Relaxed surfaces of Ti9C4O2 (P-3c1)

Miller indices refer to the conventional cell with roughly a = 5.3 Å, c = 14.7 Å. A slab's termination, or an adsorbate's site, needn't be the most stable one. Unless it was free, the lattice is the bulk crystal's, which may come from another functional.

A (11-23) slab (40 C, 20 O and 90 Ti atoms, net moment 12.4 μB), relaxed in r2SCAN:
150
Lattice="9.0909 0 0 4.5455 16.615 0 0 0 26.1943" pbc="T T F"
O 8.99 4.281 7.652
C 5.923 15.293 7.743
C 7.468 9.775 7.781
O 4.502 0.851 8.319
Ti 9.101 2.493 8.275
C 3.02 6.352 8.26
Ti 4.501 7.821 8.342
C 10.599 11.894 8.256
C 7.561 1.014 8.35
Ti 5.992 2.27 8.406
C 6.066 6.468 8.359
Ti 7.615 7.914 8.369
Ti 10.712 7.896 8.417
O 4.539 12.027 8.355
Ti 12.055 13.342 8.386
Ti 6.046 13.491 8.382
Ti 9.22 13.466 8.398
Ti 3.008 2.33 8.458
Ti 1.471 4.988 8.71
Ti 4.564 5.041 8.706
Ti 7.53 5.038 8.678
Ti 3.046 10.544 8.741
Ti 9.12 10.476 8.692
Ti 5.955 10.588 8.693
Ti 7.55 16.015 8.724
Ti 10.585 16.119 8.741
Ti 4.451 16.168 8.686
C 7.617 14.02 9.543
C 1.498 2.977 9.596
O 4.519 3.11 9.646
O 9.139 8.51 9.611
C 10.627 14.234 9.638
C 3.033 8.668 9.671
Ti 1.484 1.126 10.607
Ti 4.55 1.146 10.574
Ti 7.572 1.193 10.592
Ti 3.073 6.68 10.553
Ti 6.114 6.677 10.612
Ti 9.063 6.651 10.616
Ti 7.55 12.219 10.636
Ti 10.645 12.245 10.569
Ti 4.593 12.262 10.625
C 7.583 5.112 10.727
C 6.05 10.645 10.736
O 4.535 16.222 10.718
C 1.527 5.28 10.835
O 9.077 10.772 10.793
C 7.557 16.336 10.847
Ti 7.588 9.243 10.94
Ti 6.09 14.769 10.923
Ti 2.989 3.745 10.963
Ti 6.05 3.699 11.008
Ti 9.149 3.744 11.012
Ti 4.546 9.214 10.989
Ti 10.567 9.26 10.978
Ti 9.04 14.779 10.965
Ti 12.132 14.755 11.01
C 6.059 1.708 11.9
O 4.547 7.284 11.912
C 12.125 12.797 11.91
O 9.088 1.87 11.967
C 7.581 7.453 12.011
C 6.066 12.982 11.997
Ti 7.573 5.46 12.837
Ti 4.542 16.551 12.844
Ti 1.566 5.412 12.929
Ti 4.503 5.418 12.923
Ti 6.047 11.033 12.869
Ti 9.139 10.975 12.939
Ti 12.069 10.973 12.946
Ti 7.62 16.5 12.924
Ti 10.562 16.508 12.921
C 3.027 3.866 13.059
C 6.064 4.044 13.135
C 10.597 9.379 13.053
O 4.549 9.559 13.119
O 9.087 14.967 13.075
C 12.13 15.146 13.141
Ti 10.659 13.552 13.249
Ti 4.588 2.493 13.272
Ti 7.525 2.499 13.266
Ti 3.074 8.018 13.273
Ti 6.016 8.026 13.27
Ti 7.589 13.492 13.326
Ti 4.498 13.551 13.255
Ti 1.518 2.45 13.357
Ti 9.094 7.974 13.35
C 1.51 0.457 14.183
O 9.094 6.041 14.228
C 7.57 11.544 14.198
O 4.544 0.627 14.282
C 3.032 6.202 14.295
C 10.602 11.728 14.284
Ti 3.041 4.212 15.186
Ti 6.102 4.165 15.231
Ti 9.033 4.167 15.182
Ti 4.596 9.747 15.229
Ti 10.595 9.77 15.184
Ti 9.09 15.312 15.205
Ti 12.161 15.266 15.217
C 6.079 8.189 15.347
Ti 7.546 9.756 15.271
Ti 6.048 15.282 15.254
C 7.564 2.63 15.359
O 4.559 13.754 15.402
C 1.508 2.799 15.467
O 9.101 8.304 15.476
C 7.586 13.881 15.459
Ti 2.977 1.233 15.582
Ti 6.018 1.23 15.641
Ti 9.119 1.26 15.578
Ti 10.61 6.717 15.603
Ti 4.541 6.764 15.62
Ti 7.607 6.784 15.588
Ti 6.087 12.307 15.558
Ti 9.043 12.263 15.569
Ti 12.083 12.28 15.626
O 4.572 4.801 16.548
C 10.604 15.858 16.524
C 7.593 4.933 16.598
C 3.009 10.291 16.557
O 4.497 16.016 16.584
C 6.019 10.505 16.652
Ti 1.561 2.872 17.516
Ti 4.527 2.87 17.489
Ti 7.62 2.923 17.484
Ti 3.051 8.406 17.453
Ti 9.186 8.358 17.508
Ti 6.087 8.511 17.47
Ti 7.681 13.938 17.502
Ti 4.516 14.049 17.502
Ti 10.591 13.981 17.454
Ti 6.083 5.58 17.736
Ti 7.469 0.014 17.777
C 3.025 1.442 17.835
Ti 3.099 5.64 17.788
C 10.621 6.896 17.844
Ti 7.591 11.034 17.812
Ti 4.417 11.059 17.796
Ti 10.672 11.184 17.808
O 9.097 12.499 17.839
Ti 6.021 16.611 17.826
Ti 4.59 0.089 17.852
C 6.071 1.558 17.935
Ti 9.081 5.418 17.92
O 4.589 7.06 17.875
C 12.128 12.631 17.938
C 6.169 14.75 18.414
O 9.191 3.63 18.543
C 7.713 9.232 18.451

A (10-16) slab (40 C, 20 O and 90 Ti atoms, net moment 17.2 μB), relaxed in r2SCAN with the first 54 atoms held:
150
Lattice="5.2487 0 0 0 30.9496 0 0 0 25.2493" pbc="T T F"
C 0 9.538 10.747
C 2.624 25.013 10.747
C 2.624 14.801 10.942
C 0 30.275 10.942
Ti 0.921 1.182 11.197
Ti 1.771 6.396 11.188
Ti 0.853 11.443 11.207
Ti 1.704 16.657 11.197
Ti 0.853 21.871 11.188
Ti 1.771 26.918 11.207
C 0 3.039 11.453
C 2.624 18.514 11.453
C 2.624 8.302 11.648
C 0 23.776 11.648
Ti 3.556 10.162 11.894
Ti 4.397 15.357 11.895
Ti 4.317 25.637 11.894
Ti 3.476 30.832 11.895
Ti 4.409 4.974 11.951
Ti 3.464 20.448 11.951
O 2.624 12.045 12.215
O 0 27.52 12.215
O 2.624 1.789 12.328
O 0 17.264 12.328
Ti 1.692 3.672 12.65
Ti 0.839 8.86 12.592
Ti 1.772 13.952 12.649
Ti 0.932 19.147 12.65
Ti 1.785 24.335 12.592
Ti 0.852 29.427 12.649
C 2.624 5.532 12.896
C 0 21.007 12.896
C 0 10.795 13.091
C 2.624 26.27 13.091
Ti 4.396 2.391 13.337
Ti 4.328 12.652 13.346
Ti 3.477 17.866 13.337
Ti 3.545 28.126 13.346
Ti 3.477 7.438 13.355
Ti 4.396 22.912 13.355
C 0 14.508 13.602
C 2.624 29.983 13.602
C 0 4.296 13.797
C 2.624 19.771 13.797
Ti 0.932 6.156 14.043
Ti 1.772 11.351 14.044
Ti 1.692 21.631 14.043
Ti 0.852 26.826 14.044
Ti 1.785 0.968 14.1
Ti 0.839 16.443 14.1
O 0 8.039 14.364
O 2.624 23.514 14.364
O 2.624 13.258 14.477
O 0 28.733 14.477
Ti 4.305 2.855 7.735
Ti 3.568 18.329 7.735
Ti 3.507 8.087 7.817
Ti 4.368 13.155 7.782
Ti 4.366 23.562 7.817
Ti 3.505 28.63 7.782
O 5.072 4.626 7.965
O 2.801 20.101 7.965
O 2.68 9.875 8.108
O 5.193 25.35 8.108
Ti 1.856 1.402 8.416
Ti 0.687 6.406 8.441
Ti 1.808 11.703 8.446
C 2.539 13.633 8.441
Ti 0.768 16.877 8.416
Ti 1.937 21.881 8.441
Ti 0.816 27.178 8.446
C 0.086 29.108 8.441
C 2.593 3.285 8.631
C 0.031 18.76 8.631
Ti 3.471 5.143 9.123
Ti 4.402 20.617 9.123
C 0.04 1.82 9.173
C 2.511 7.027 9.17
Ti 4.301 10.438 9.175
Ti 3.469 15.423 9.155
C 2.585 17.294 9.173
C 0.113 22.502 9.17
Ti 3.572 25.912 9.175
Ti 4.404 30.898 9.155
C 0.025 12.271 9.365
C 2.6 27.746 9.365
Ti 0.832 3.793 9.677
Ti 0.93 14.151 9.737
Ti 1.792 19.268 9.677
Ti 1.694 29.626 9.737
Ti 1.747 8.969 9.809
Ti 0.878 24.444 9.809
O 2.641 0.547 10.066
O 5.232 16.021 10.066
O 5.213 5.783 10.209
O 2.66 21.258 10.209
Ti 4.28 7.697 10.444
Ti 3.593 23.172 10.444
Ti 3.574 2.439 10.459
Ti 3.465 12.844 10.463
Ti 4.299 17.914 10.459
Ti 4.408 28.319 10.463
Ti 3.537 4.894 14.757
Ti 4.381 9.983 14.788
Ti 3.587 15.121 14.82
Ti 4.336 20.368 14.757
Ti 3.492 25.458 14.788
Ti 4.286 30.596 14.82
C 5.218 1.538 15.018
C 2.655 17.013 15.018
C 2.623 6.826 15.219
C 0.001 22.301 15.219
Ti 0.82 3.494 15.549
Ti 0.887 13.861 15.456
Ti 1.804 18.969 15.549
Ti 1.738 29.336 15.456
Ti 1.68 8.671 15.563
Ti 0.944 24.146 15.563
C 2.568 10.6 15.878
C 0.056 26.074 15.878
C 2.545 0.294 16.074
Ti 3.489 2.176 16.094
C 0.03 5.49 16.084
Ti 4.374 7.341 16.105
Ti 3.605 12.441 16.095
C 0.079 15.769 16.074
Ti 4.384 17.65 16.094
C 2.594 20.965 16.084
Ti 3.499 22.816 16.105
Ti 4.268 27.916 16.095
O 2.63 4.08 16.539
O 5.243 19.555 16.539
O 5.23 9.169 16.728
O 2.643 24.644 16.728
Ti 0.696 0.924 16.813
Ti 1.836 5.922 16.835
Ti 1.928 16.399 16.813
Ti 0.789 21.397 16.835
Ti 0.781 11.058 16.894
Ti 1.844 26.533 16.894
C 0.036 12.935 17.164
C 2.588 28.41 17.164
C 5.072 2.715 17.376
Ti 3.472 9.755 17.416
C 2.801 18.19 17.376
Ti 4.401 25.23 17.416
Ti 4.286 4.482 17.539
Ti 4.385 14.704 17.487
Ti 3.587 19.957 17.539
Ti 3.488 30.179 17.487

A (10-10) slab (24 C, 12 O and 54 Ti atoms, net moment 3.5 μB), relaxed in r2SCAN:
90
Lattice="5.2487 0 0 0 14.6313 0 0 0 28.3364" pbc="T T F"
O 0.015 9.717 7.413
O 4.969 2.274 7.52
Ti 1.708 8.641 7.546
Ti 3.679 10.778 7.46
Ti 3.378 1.234 7.593
C 2.714 7.193 8.711
C 2.449 14.438 8.738
Ti 0.82 1.179 8.846
C 2.457 2.55 8.816
Ti 4.273 3.491 8.874
Ti 4.341 8.475 8.865
C 2.644 9.867 8.884
Ti 0.96 6.205 8.97
Ti 0.774 10.884 8.978
Ti 4.256 13.444 8.96
C 5.243 4.743 10.224
Ti 3.55 6.105 10.314
C 5.197 0.092 10.389
Ti 3.418 1.203 10.379
Ti 1.764 3.667 10.422
C 0.004 7.403 10.377
Ti 1.786 8.564 10.373
Ti 3.462 10.991 10.414
C 5.242 12.105 10.397
Ti 1.656 13.441 10.363
Ti 4.337 3.647 11.819
Ti 0.867 6.1 11.819
Ti 0.821 1.215 11.946
O 2.595 2.375 11.911
O 2.646 4.946 11.874
Ti 4.414 8.525 11.946
O 2.639 9.702 11.922
Ti 0.919 10.984 11.921
O 2.595 12.272 11.914
Ti 4.351 13.431 11.855
Ti 1.746 3.667 13.348
Ti 3.549 1.201 13.406
C 5.227 2.562 13.402
Ti 3.469 6.123 13.44
C 0.006 7.209 13.404
Ti 1.691 8.518 13.414
C 5.243 9.869 13.439
Ti 3.483 10.975 13.377
C 0 14.528 13.407
Ti 1.784 13.43 13.467
C 2.625 0.103 14.929
Ti 0.84 1.202 14.87
C 2.63 4.762 14.897
Ti 0.933 6.114 14.923
C 2.619 7.422 14.933
Ti 4.404 8.508 14.896
C 2.646 12.07 14.935
Ti 4.324 13.43 14.93
Ti 4.39 3.656 14.959
Ti 0.878 10.964 14.988
O 0.03 2.359 16.422
Ti 1.706 3.648 16.416
O 5.234 4.929 16.414
Ti 3.459 6.107 16.39
O 0.03 12.257 16.425
Ti 1.804 13.416 16.391
Ti 3.522 1.2 16.481
Ti 1.757 8.531 16.518
O 5.227 9.686 16.462
Ti 3.536 10.984 16.517
C 2.631 2.526 17.939
Ti 4.411 3.64 17.922
Ti 0.86 10.964 17.914
C 2.676 14.539 17.948
Ti 0.968 1.19 17.973
Ti 0.838 6.067 17.964
C 2.62 7.228 17.959
Ti 4.323 8.527 18.022
Ti 4.455 13.428 17.957
C 2.63 9.888 18.112
Ti 3.617 1.188 19.376
Ti 1.851 3.747 19.358
Ti 1.664 8.426 19.366
C 5.229 4.765 19.453
Ti 3.532 6.156 19.472
Ti 3.6 11.14 19.462
C 0.167 12.081 19.52
Ti 1.804 13.453 19.49
C 0.176 0.193 19.599
C 5.159 7.438 19.626
Ti 4.495 13.398 20.743
Ti 0.916 5.99 20.79
O 2.904 12.357 20.816
Ti 4.194 3.853 20.877
O 2.609 4.914 20.923

A (01-14) slab (32 C, 16 O and 72 Ti atoms, net moment 6.7 μB), relaxed in r2SCAN:
120
Lattice="5.2487 0 0 0 23.3378 0 0 0 26.0988" pbc="T T F"
Ti 1.626 2.86 7.513
Ti 3.496 6.743 7.53
Ti 3.64 14.463 7.49
C 5.164 2.104 8.218
C 0.086 13.784 8.235
O 5.172 6.047 8.303
Ti 0.679 7.998 8.317
C 5.188 9.932 8.435
Ti 0.764 15.803 8.433
O 5.22 17.685 8.432
Ti 0.865 0.181 8.46
Ti 4.394 4.082 8.451
Ti 4.418 11.87 8.483
Ti 4.597 19.61 8.491
C 0.128 21.538 8.454
C 2.529 7.442 9.107
C 2.643 15.182 9.067
C 2.696 19.061 9.065
C 2.577 3.437 9.16
Ti 1.73 5.372 9.249
O 2.68 11.224 9.227
Ti 1.841 13.157 9.245
O 2.622 22.886 9.199
Ti 3.417 1.464 9.256
Ti 3.501 9.301 9.314
Ti 3.524 17.084 9.326
Ti 1.858 20.923 9.307
Ti 0.883 2.614 10.227
Ti 4.248 6.543 10.224
Ti 0.947 10.454 10.19
Ti 4.337 14.339 10.216
Ti 1.015 18.206 10.199
Ti 4.323 22.101 10.156
Ti 3.431 3.778 11.102
Ti 1.737 7.671 11.12
Ti 1.789 15.47 11.069
Ti 3.519 19.35 11.146
Ti 1.754 23.232 11.134
C 2.588 1.804 11.246
C 2.581 5.72 11.204
O 2.622 9.622 11.219
Ti 3.511 11.581 11.16
C 2.65 13.511 11.217
C 2.657 17.39 11.24
O 2.616 21.286 11.209
C 5.218 7.008 12.015
C 0.034 10.907 12.022
O 0.031 14.778 12.041
C 0.024 18.668 12.024
C 5.236 22.565 11.997
Ti 4.355 1.131 12.117
O 5.206 3.084 12.054
Ti 0.813 5.039 12.093
Ti 0.883 12.82 12.108
Ti 4.427 16.722 12.113
Ti 0.846 20.579 12.141
Ti 4.397 8.933 12.152
Ti 3.528 6.202 13.036
Ti 3.584 13.963 13.039
Ti 3.542 21.722 13.048
Ti 1.665 2.292 13.059
Ti 1.72 10.054 13.063
Ti 1.706 17.871 13.051
Ti 0.852 7.323 13.947
Ti 4.366 3.435 13.991
Ti 4.436 11.216 14.006
O 0.043 13.171 14.045
Ti 0.893 15.124 13.981
Ti 4.403 19.014 13.958
Ti 0.822 22.871 13.986
O 5.218 1.477 14.057
C 5.214 5.349 14.076
C 0.031 9.247 14.084
C 0.013 17.028 14.102
C 5.224 20.925 14.075
C 2.599 2.744 14.881
Ti 1.737 4.675 14.939
O 2.627 6.633 14.88
C 2.668 10.536 14.895
C 2.661 14.451 14.853
O 2.633 18.307 14.89
C 2.591 22.204 14.859
Ti 3.459 0.786 15.03
Ti 3.511 8.584 14.979
Ti 1.818 12.478 14.997
Ti 3.495 16.361 14.965
Ti 1.73 20.243 14.953
Ti 0.912 1.916 15.883
Ti 4.302 5.801 15.909
Ti 1.001 9.712 15.875
Ti 4.365 13.642 15.872
Ti 0.925 17.492 15.943
Ti 4.233 21.387 15.9
Ti 1.748 6.954 16.785
Ti 1.832 14.791 16.843
Ti 3.39 18.67 16.792
Ti 1.725 22.509 16.772
Ti 3.407 3.099 16.854
O 2.568 5.031 16.872
Ti 3.518 10.884 16.85
C 2.671 12.818 16.938
O 2.627 16.707 16.9
C 2.605 1.074 17.032
C 2.72 8.813 16.992
C 2.553 20.532 17.034
Ti 0.831 4.386 17.616
Ti 0.854 12.173 17.648
Ti 4.384 16.074 17.639
C 5.121 18.055 17.645
Ti 0.651 19.983 17.608
Ti 4.484 0.453 17.666
C 0.06 6.324 17.664
O 0.029 21.909 17.667
Ti 4.57 8.257 17.782
O 0.076 10.209 17.796
C 5.163 2.471 17.864
C 0.085 14.151 17.88
Ti 1.608 1.792 18.609
Ti 1.753 9.512 18.569
Ti 3.622 13.396 18.586

A (11-22) slab (40 C, 20 O and 90 Ti atoms, net moment 12.9 μB), relaxed in r2SCAN:
150
Lattice="9.0909 0 0 0 15.5442 0 0 0 27.7957" pbc="T T F"
C 2.92 9.171 7.76
C 6.015 11.303 7.917
Ti 7.458 12.717 7.871
Ti 1.396 12.861 7.933
Ti 4.639 12.879 7.88
O 9.013 11.417 8.067
O 4.458 3.752 8.448
Ti 9.044 7.329 8.628
Ti 3.063 7.431 8.634
Ti 4.555 9.993 8.596
Ti 7.561 10.042 8.621
Ti 1.409 10.111 8.562
Ti 6.155 7.407 8.702
C 7.569 5.864 8.762
C 1.522 6.002 8.843
C 3.017 13.685 8.792
C 6.079 13.913 8.846
Ti 4.576 2.092 9.347
Ti 0.027 4.641 9.406
Ti 2.992 4.64 9.366
Ti 6.021 4.601 9.415
Ti 1.485 1.872 9.548
Ti 7.556 1.909 9.569
O 0.011 0.474 9.696
C 3.069 0.694 9.728
O 4.588 8.201 9.787
C 7.575 8.348 9.835
Ti 4.511 14.657 10.05
Ti 1.567 14.629 10.055
Ti 2.969 12.023 10.19
Ti 6.053 12.011 10.167
Ti 0.032 12.053 10.224
Ti 7.594 14.58 10.195
C 6.049 2.742 10.593
O 9.064 2.894 10.611
C 1.504 10.462 10.59
O 4.515 10.609 10.63
Ti 1.571 6.541 11.039
Ti 7.627 6.529 10.99
Ti 3.044 9.127 10.989
Ti 6.018 9.146 11.028
Ti 9.089 9.097 11.048
Ti 4.516 6.519 11.053
C 3.039 5.018 11.387
C 7.549 12.792 11.391
C 1.519 13.01 11.432
C 6.073 5.198 11.471
Ti 0.002 1.096 11.829
Ti 3.07 1.108 11.83
Ti 7.536 3.702 11.827
Ti 6.061 1.041 11.864
Ti 1.515 3.653 11.873
Ti 4.603 3.706 11.87
O 0.007 7.341 12.24
O 4.543 15.139 12.162
C 3.026 7.52 12.307
C 7.585 15.252 12.278
Ti 1.496 11.208 12.61
Ti 6.083 13.728 12.592
Ti 9.04 13.721 12.619
Ti 4.589 11.15 12.703
Ti 7.519 11.143 12.696
Ti 3.042 13.71 12.668
C 1.536 1.817 13.048
O 4.552 1.996 13.094
C 6.052 9.583 13.07
O 0.01 9.773 13.099
Ti 3.027 5.679 13.425
Ti 6.106 5.646 13.517
Ti 9.044 5.652 13.522
Ti 1.47 8.278 13.48
Ti 7.623 8.273 13.473
Ti 4.529 8.244 13.555
C 7.573 4.139 13.881
C 1.518 4.316 13.915
C 3.024 11.906 13.861
C 6.067 12.093 13.935
Ti 4.562 0.211 14.24
Ti 1.468 0.182 14.323
Ti 7.621 0.177 14.315
Ti 0.047 2.803 14.274
Ti 2.985 2.809 14.278
Ti 6.064 2.776 14.371
O 4.539 6.46 14.702
C 7.555 6.638 14.748
O 9.081 14.226 14.696
C 3.039 14.416 14.726
Ti 6.049 10.289 15.128
Ti 4.502 12.85 15.093
Ti 1.572 12.856 15.099
Ti 0.051 10.278 15.176
Ti 3.008 10.271 15.204
Ti 7.595 12.792 15.186
C 6.065 0.935 15.488
C 1.506 8.748 15.518
O 9.084 1.115 15.556
O 4.548 8.861 15.634
Ti 4.487 4.75 15.925
Ti 7.576 4.802 15.922
Ti 3.03 7.414 15.932
Ti 1.555 4.753 15.969
Ti 6.021 7.348 15.966
Ti 9.089 7.36 15.967
C 3.017 3.257 16.324
C 6.052 3.437 16.409
C 7.572 10.99 16.363
C 1.542 11.207 16.405
Ti 4.575 1.936 16.743
Ti 0.002 14.902 16.747
Ti 1.464 1.927 16.805
Ti 7.519 1.914 16.757
Ti 3.073 14.853 16.768
Ti 6.046 14.872 16.807
O 0.027 5.561 17.185
C 3.042 5.714 17.202
O 4.576 13.39 17.166
C 7.587 13.538 17.206
Ti 1.497 9.419 17.6
Ti 9.059 11.946 17.572
Ti 3.038 11.989 17.629
Ti 6.122 11.976 17.606
Ti 4.58 9.343 17.746
Ti 7.523 9.37 17.74
C 1.516 0.107 17.961
O 4.503 0.254 18.009
C 6.022 7.762 18.067
O 9.08 7.981 18.1
Ti 1.535 6.547 18.226
Ti 7.606 6.583 18.247
Ti 6.098 3.815 18.43
Ti 9.064 3.814 18.389
Ti 3.07 3.854 18.381
Ti 4.515 6.364 18.449
C 7.569 2.453 18.952
C 1.522 2.591 19.034
C 3.012 10.086 18.95
C 6.074 10.314 19.003
Ti 2.936 1.048 19.093
Ti 6.028 1.024 19.162
Ti 0.047 1.126 19.167
Ti 7.682 13.889 19.234
Ti 1.529 13.958 19.175
Ti 4.536 14.006 19.2
O 4.633 4.703 19.347
O 0.078 12.582 19.729
Ti 4.452 11.12 19.916
Ti 7.695 11.139 19.863
Ti 1.633 11.282 19.924
C 3.076 12.696 19.879
C 6.171 14.828 20.036

A (20-21) slab (40 C, 20 O and 90 Ti atoms, net moment 12.2 μB), relaxed in r2SCAN with the first 57 atoms held:
150
Lattice="5.2487 0 0 2.6243 29.6135 0 0 0 26.5818" pbc="T T F"
O 2.624 18.643 11.242
C 5.249 28.554 11.248
C 5.249 8.823 11.25
Ti 0.839 0.031 11.372
Ti 3.476 9.919 11.38
Ti 6.102 19.81 11.369
Ti 4.397 2.446 11.833
Ti 1.785 12.334 11.842
Ti 4.396 22.168 11.844
C 2.624 3.541 11.963
C 5.249 13.424 11.965
O 2.624 23.336 11.971
Ti 0.932 4.878 12.179
Ti 3.556 14.716 12.158
Ti 6.169 24.604 12.168
C 2.624 6.17 12.371
C 5.249 16.052 12.373
O 2.624 25.872 12.365
Ti 4.409 7.26 12.494
Ti 1.772 17.148 12.503
Ti 4.396 27.039 12.492
Ti 6.101 9.675 12.956
Ti 3.464 19.563 12.965
Ti 6.102 29.397 12.967
O 5.249 0.951 13.094
C 2.624 10.77 13.086
C 5.249 20.653 13.088
Ti 1.704 2.219 13.291
Ti 4.317 12.107 13.301
Ti 6.941 21.945 13.28
O 5.249 3.487 13.488
C 2.624 13.399 13.494
C 5.249 23.281 13.496
Ti 3.477 4.655 13.615
Ti 6.088 14.489 13.617
Ti 3.476 24.377 13.626
Ti 1.771 7.012 14.09
Ti 4.397 16.903 14.079
Ti 7.034 26.792 14.087
O 5.249 8.18 14.217
C 2.624 17.999 14.209
C 5.249 27.882 14.211
Ti 3.545 9.448 14.414
Ti 6.181 19.336 14.424
Ti 3.556 29.174 14.403
C 2.624 0.897 14.619
O 5.249 10.716 14.611
C 2.624 20.627 14.617
Ti 4.397 1.993 14.749
Ti 1.771 11.884 14.738
Ti 4.409 21.718 14.74
Ti 0.839 4.407 15.21
Ti 3.477 14.241 15.212
Ti 6.101 24.132 15.202
C 2.624 5.498 15.333
O 5.249 15.409 15.34
C 2.624 25.228 15.332
Ti 4.452 13.033 7.433
Ti 6.448 15.245 7.541
C 2.707 13.966 7.623
C 2.43 16.809 7.932
Ti 4.158 17.805 8.07
C 5.349 11.385 8.439
Ti 0.9 0.569 8.621
Ti 3.638 10.438 8.601
Ti 6.11 20.318 8.556
O 2.597 1.548 8.694
Ti 4.072 22.53 8.669
Ti 1.711 12.714 8.847
C 2.564 21.274 8.834
Ti 4.135 2.812 8.892
C 5.329 14.103 8.942
O 2.689 4.213 9.036
Ti 3.592 15.282 9.027
C 2.848 24.09 9.073
Ti 6.331 25.042 9.177
Ti 1.05 5.238 9.27
C 2.545 28.548 9.549
Ti 1.729 17.573 9.628
C 5.25 18.68 9.595
Ti 4.286 7.805 9.731
O 2.593 8.894 9.665
Ti 4.317 27.553 9.664
Ti 3.54 0.211 9.894
Ti 6.138 10.121 9.911
Ti 3.573 19.954 9.952
C 5.19 21.37 10.046
C 5.212 1.579 10.119
O 2.643 11.397 10.125
Ti 1.734 2.765 10.244
Ti 6.903 22.567 10.18
Ti 4.43 12.574 10.28
Ti 3.473 5.108 10.73
C 5.258 6.2 10.723
Ti 6.128 14.934 10.722
C 5.3 25.933 10.725
O 2.631 16.089 10.842
Ti 3.55 24.843 10.77
Ti 1.706 7.482 10.993
Ti 4.335 17.361 11.018
Ti 6.958 27.271 11.008
Ti 4.324 6.782 15.574
Ti 1.7 16.686 15.57
Ti 4.331 26.567 15.583
C 2.641 8.118 15.718
O 5.252 17.956 15.742
Ti 6.104 28.94 15.845
Ti 0.883 9.217 15.87
Ti 3.503 19.11 15.854
C 2.636 27.847 15.865
Ti 1.729 1.655 16.344
Ti 4.416 11.634 16.279
Ti 7.053 21.474 16.301
C 5.22 2.845 16.464
C 2.614 12.744 16.452
O 5.265 22.653 16.458
Ti 3.539 4.212 16.69
Ti 6.16 14.021 16.703
Ti 3.512 23.927 16.672
Ti 4.331 16.449 16.942
O 5.218 25.155 16.916
Ti 6.912 26.243 16.852
C 5.253 5.457 17.019
Ti 1.774 6.56 16.977
C 2.578 15.357 16.996
Ti 3.687 28.799 17.316
O 2.71 0.196 17.543
Ti 3.507 8.895 17.462
C 5.268 10.095 17.56
Ti 6.208 18.759 17.552
C 2.698 19.943 17.635
Ti 4.168 1.605 17.686
Ti 4.331 21.332 17.733
Ti 1.7 11.456 17.791
O 2.61 2.825 17.862
Ti 0.93 3.823 17.996
Ti 3.56 13.72 18.022
Ti 6.259 23.609 17.981
C 5.325 12.728 18.143
C 2.721 22.661 18.144
Ti 4.195 6.42 18.467
Ti 1.506 16.246 18.516
C 5.027 17.237 18.637
O 2.544 7.448 18.672
Ti 1.097 8.855 18.785
O 2.645 10.118 18.987
Ti 3.809 18.802 19.037
C 5.325 20.076 18.956
Ti 4.342 11.096 19.064
Ti 7.07 21.01 19.147

A (11-20) slab (32 C, 16 O and 72 Ti atoms, net moment 14.1 μB), relaxed in r2SCAN:
120
Lattice="9.0909 0 0 0 14.6313 0 0 0 24.437" pbc="T T F"
Ti 0 3.658 7.582
Ti 8.955 8.484 7.551
Ti 3.025 8.579 7.637
Ti 6.155 8.605 7.625
Ti 2.936 13.342 7.625
Ti 6.066 13.367 7.637
Ti 0.136 13.463 7.551
Ti 6.008 3.602 7.67
Ti 3.083 3.713 7.67
C 1.544 0.144 8.139
C 7.547 7.171 8.139
O 4.549 2.346 8.243
C 7.53 2.516 8.246
C 1.561 4.8 8.246
O 4.542 4.97 8.243
C 1.477 7.45 8.187
C 7.565 9.952 8.206
C 1.526 11.995 8.206
C 7.614 14.497 8.187
O 4.564 9.693 8.273
O 4.527 12.254 8.273
Ti 6.082 1.128 9.026
Ti 3.009 6.188 9.026
Ti 9.056 1.218 9.051
Ti 0.035 6.098 9.051
Ti 3.096 10.959 9.132
Ti 5.995 10.988 9.132
Ti 3.042 1.2 9.2
Ti 6.048 6.115 9.2
Ti 0 10.973 9.184
Ti 1.465 3.62 10.038
Ti 4.545 3.658 10.045
Ti 7.626 3.695 10.038
Ti 7.578 8.514 10.026
Ti 1.513 13.433 10.026
Ti 4.496 8.512 10.061
Ti 1.56 8.551 10.068
Ti 4.595 13.435 10.061
Ti 7.531 13.396 10.068
C 6.078 0.112 10.889
O 9.069 2.365 10.892
C 3.013 2.537 10.912
C 6.078 4.779 10.912
O 0.022 4.951 10.892
C 3.013 7.204 10.889
C 6.067 7.404 10.906
O 9.081 9.697 10.91
C 3.026 9.873 10.943
C 6.065 12.074 10.943
O 0.01 12.25 10.91
C 3.024 14.543 10.906
Ti 1.547 1.189 11.736
Ti 4.503 1.206 11.739
Ti 4.588 6.11 11.739
Ti 7.544 6.126 11.736
Ti 7.591 1.186 11.825
Ti 1.5 6.129 11.825
Ti 1.47 10.986 11.773
Ti 4.545 10.973 11.834
Ti 7.621 10.961 11.773
Ti 0 3.658 12.603
Ti 3.046 8.502 12.612
Ti 6.045 13.445 12.612
Ti 3.075 3.645 12.664
Ti 6.016 3.67 12.664
Ti 6.092 8.505 12.701
Ti 9.049 8.521 12.698
Ti 0.042 13.425 12.698
Ti 2.999 13.442 12.701
C 1.522 0.088 13.531
O 4.536 2.381 13.527
C 7.572 2.557 13.494
C 1.519 4.758 13.494
O 4.555 4.935 13.527
C 7.569 7.227 13.531
C 1.532 7.427 13.548
O 4.523 9.681 13.545
C 7.558 9.852 13.525
C 1.533 12.095 13.525
O 4.568 12.266 13.545
C 7.559 14.52 13.548
Ti 3.032 1.198 14.411
Ti 6.106 1.235 14.369
Ti 9.041 1.196 14.376
Ti 0.049 6.119 14.376
Ti 2.985 6.08 14.369
Ti 6.059 6.117 14.411
Ti 6.011 10.936 14.399
Ti 0 10.973 14.392
Ti 3.08 11.011 14.399
Ti 7.588 8.516 15.237
Ti 1.503 13.431 15.237
Ti 7.641 3.643 15.305
Ti 1.45 3.672 15.305
Ti 4.545 3.658 15.253
Ti 1.536 8.444 15.411
Ti 4.511 8.534 15.386
Ti 4.58 13.413 15.386
Ti 7.555 13.503 15.411
O 0.019 2.377 16.164
C 3.019 2.636 16.231
C 6.072 4.68 16.231
O 9.072 4.938 16.164
O 0.004 9.661 16.194
C 2.984 9.831 16.191
C 6.106 12.116 16.191
O 9.087 12.286 16.194
C 6.023 0.134 16.25
C 3.068 7.181 16.25
C 6.09 7.46 16.298
C 3.001 14.487 16.298
Ti 1.609 1.289 16.812
Ti 7.57 1.264 16.8
Ti 7.482 6.027 16.812
Ti 1.521 6.052 16.8
Ti 1.462 10.918 16.767
Ti 7.629 11.029 16.767
Ti 4.409 1.168 16.886
Ti 4.682 6.147 16.886
Ti 4.545 10.973 16.855
